Relaxed structures: Cmcm BaPd(010) on P213 RuSi(110)

3 cells of BaPd(010) on 2 of RuSi(110), with [001] along [001]; the film is strained by +2.0% and +0.9% in the plane and −1.8% along its normal. The learned potential PET-MAD placed the film on the substrate, for up to three pairs of terminations. DFT then relaxed up to 6 Å on each side of the interface, with the rest of the substrate held and the rest of the film rigid, and the same atoms of each slab alone.

The interface (12 Ba, 12 Pd, 56 Ru and 56 Si atoms), relaxed in r2SCAN+rVV10:
136
Lattice="4.7012 0 0 0 13.2969 0 0 0 48" pbc="T T F"
Si 2.843 3.233 7.433
Si 2.843 9.882 7.433
Ru 0.525 2.634 7.956
Ru 0.525 9.282 7.956
Si 1.895 0.644 8.105
Si 1.895 7.293 8.105
Ru 4.219 0.105 8.703
Ru 4.219 6.753 8.703
Ru 1.905 4.997 8.828
Ru 1.905 11.646 8.828
Si 4.315 4.452 9.37
Si 4.315 11.101 9.37
Ru 2.921 2.418 9.643
Ru 2.921 9.067 9.643
Si 0.439 1.733 10.171
Si 0.439 8.382 10.171
Si 2.789 6.608 10.619
Si 2.789 13.257 10.619
Si 1.956 3.952 11.211
Ru 0.545 5.855 11.215
Si 1.956 10.601 11.211
Ru 0.545 12.504 11.215
Ru 4.146 3.335 12.027
Ru 4.146 9.983 12.027
Ru 1.799 1.663 12.102
Ru 1.799 8.311 12.102
Si 4.288 1.078 12.874
Ru 2.915 5.785 12.874
Si 4.288 7.727 12.874
Ru 2.915 12.434 12.874
Si 0.413 4.986 13.458
Si 0.413 11.635 13.458
Si 2.763 3.324 13.952
Si 2.763 9.973 13.952
Si 1.938 0.584 14.536
Ru 0.565 2.526 14.536
Si 1.938 7.232 14.536
Ru 0.565 9.174 14.536
Ru 4.136 0 15.335
Ru 4.136 6.649 15.335
Ru 1.786 4.986 15.399
Ru 1.786 11.635 15.399
Ru 2.915 2.461 16.198
Si 4.288 4.403 16.198
Ru 2.915 9.109 16.198
Si 4.288 11.051 16.198
Si 0.413 1.662 16.782
Si 0.413 8.311 16.782
Si 2.763 0 17.276
Si 2.763 6.649 17.276
Si 1.938 3.908 17.86
Ru 0.565 5.85 17.86
Si 1.938 10.556 17.86
Ru 0.565 12.498 17.86
Ru 1.786 1.662 18.724
Ru 4.136 3.324 18.659
Ru 1.786 8.311 18.724
Ru 4.136 9.973 18.659
Si 4.288 1.078 19.522
Ru 2.915 5.785 19.522
Si 4.288 7.727 19.522
Ru 2.915 12.434 19.522
Si 0.413 4.986 20.106
Si 0.413 11.635 20.106
Si 2.763 3.324 20.601
Si 2.763 9.973 20.601
Si 1.938 0.584 21.184
Ru 0.565 2.526 21.184
Si 1.938 7.232 21.184
Ru 0.565 9.174 21.184
Ru 4.136 0 21.983
Ru 1.786 4.986 22.048
Ru 4.136 6.649 21.983
Ru 1.786 11.635 22.048
Ru 2.915 2.461 22.847
Si 4.288 4.403 22.847
Ru 2.915 9.109 22.847
Si 4.288 11.051 22.847
Si 0.413 1.662 23.43
Si 0.413 8.311 23.43
Si 2.763 0 23.925
Si 2.763 6.649 23.925
Si 1.938 3.908 24.509
Ru 0.565 5.85 24.509
Si 1.938 10.556 24.509
Ru 0.565 12.498 24.509
Ru 4.139 3.319 25.301
Ru 1.799 8.302 25.349
Ru 4.149 9.969 25.274
Ru 1.791 1.657 25.357
Si 4.304 1.039 26.182
Ru 2.893 5.78 26.159
Si 4.307 7.674 26.156
Ru 2.908 12.436 26.152
Si 0.409 4.989 26.77
Si 0.415 11.644 26.768
Si 2.769 3.272 27.234
Si 2.787 9.882 27.179
Ru 0.561 2.49 27.797
Ru 0.56 9.159 27.764
Si 1.964 0.515 28.01
Si 1.951 7.185 27.981
Ru 4.201 6.594 28.538
Ru 1.879 11.496 28.609
Ru 4.252 13.213 28.591
Ru 1.813 4.899 28.665
Ru 2.88 2.356 29.42
Si 4.251 4.331 29.371
Ru 2.873 9.08 29.41
Si 4.35 10.982 29.435
Si 0.452 8.274 29.967
Si 0.429 1.645 30.061
Pd 0.284 5.968 31.097
Ba 2.313 12.653 31.472
Pd 0.24 10.022 31.606
Ba 2.297 3.796 32.026
Ba 2.708 7.712 32.176
Pd 4.509 1.543 32.392
Pd 0.845 5.885 33.828
Pd 1.897 10.301 33.891
Pd 2.072 1.371 34.074
Ba 4.433 12.429 34.752
Ba 4.36 3.497 35.047
Ba 4.49 8.355 35.051
Ba 2.078 1.432 37.456
Ba 2.078 5.865 37.456
Ba 2.078 10.297 37.456
Pd 4.431 3.654 38.297
Pd 4.431 8.087 38.297
Pd 4.431 12.519 38.297
Pd 2.082 3.646 39.714
Pd 2.082 8.078 39.714
Pd 2.082 12.51 39.714
Ba 4.434 1.433 40.721
Ba 4.434 5.865 40.721
Ba 4.434 10.298 40.721

The strained slab of Cmcm BaPd(010) alone (12 Ba and 12 Pd atoms), relaxed in r2SCAN+rVV10:
24
Lattice="4.7012 0 0 0 13.2969 0 0 0 22.4" pbc="T T F"
Ba 2.054 3.653 6.668
Ba 2.049 8.086 6.669
Ba 2.048 12.518 6.669
Pd 4.391 1.438 7.66
Pd 4.403 5.87 7.662
Pd 4.395 10.301 7.662
Pd 2.041 1.44 9.088
Pd 2.052 5.872 9.088
Pd 2.045 10.305 9.089
Ba 4.4 3.654 9.948
Ba 4.398 8.087 9.948
Ba 4.398 12.52 9.948
Ba 2.046 1.436 12.438
Ba 2.046 5.868 12.438
Ba 2.046 10.3 12.438
Pd 4.399 3.658 13.279
Pd 4.399 8.09 13.279
Pd 4.399 12.522 13.279
Pd 2.05 3.649 14.696
Pd 2.05 8.081 14.696
Pd 2.05 12.514 14.696
Ba 4.402 1.437 15.703
Ba 4.402 5.869 15.703
Ba 4.402 10.301 15.703
